Relaxed surfaces of EuCo2P2 (I4/mmm)

Miller indices refer to the conventional cell with roughly a = 3.8 Å, c = 10.9 Å. A slab's termination, or an adsorbate's site, needn't be the most stable one. Unless it was free, the lattice is the bulk crystal's, which may come from another functional.

A (001) slab (4 Co, 2 Eu and 4 P atoms, net moment 15.3 μB), relaxed in RPBE with the first 4 atoms held:
10
Lattice="3.797 0 0 0 3.797 0 0 0 24.966" pbc="T T F"
Co 1.898 0 10.511
Co 0 1.898 10.511
P 0 0 11.674
Eu 1.898 1.898 13.292
Eu 0 0 7.977
P 1.898 1.898 9.282
P 0 0 14.961
Co 1.898 0 16.128
Co 0 1.898 16.128
P 1.898 1.898 17.266

A (001) slab with N added as an adsorbate (8 Co, 4 Eu, 1 N and 8 P atoms, net moment 30 μB), relaxed in RPBE with the first 12 atoms held:
21
Lattice="3.797 3.797 0 -3.797 3.797 0 0 0 24.966" pbc="T T F"
P -1.898 1.898 6.45
P 1.898 1.898 6.45
Co 0 1.898 7.588
Co -1.898 3.797 7.588
Co 1.898 3.797 7.588
Co 0 5.695 7.588
P 0 0 8.755
P 0 3.797 8.755
Eu -1.898 1.898 10.424
Eu 1.898 1.898 10.424
P 0 0 12.042
P 0 3.797 12.042
Co 0.007 1.898 13.205
Co -1.898 3.804 13.205
Co 1.898 3.79 13.205
Co -0.007 5.695 13.205
P -1.899 1.899 14.377
P 1.899 1.898 14.457
Eu -0.001 0.001 15.766
Eu 0 3.797 15.766
N -1.899 1.899 16.067
